Relaxed point defects in Pd3B (Pnma)

Each is one defect in a periodic cell, named by the atoms that it adds and removes. Nearby atoms may have rearranged, and its site needn't be the most stable one. Unless it was free, the lattice is the bulk crystal's, which may come from another functional.

One interstitial H atom (B4HPd12), relaxed in r2SCAN with the lattice free:
17
Lattice="-0.0012 0.0354 4.8884 5.4837 -0.0181 -0.0013 -0.0265 7.7089 4.9443" pbc="T T T"
Pd 3.745 0.583 0.84
Pd 1.013 0.572 1.558
B 4.91 1.875 2.126
Pd 2.985 1.992 3.214
Pd 4.53 4.495 3.32
Pd 1.773 4.483 4.035
Pd 0.23 2.016 4.116
B 3.375 5.868 4.608
B 2.142 1.963 5.179
Pd 5.287 5.814 5.672
Pd 3.744 3.347 5.752
Pd 0.987 3.335 6.467
Pd 2.532 5.838 6.573
H 2.76 3.938 7.335
B 0.607 5.955 7.661
Pd 4.505 7.259 8.229
Pd 1.773 7.248 8.947
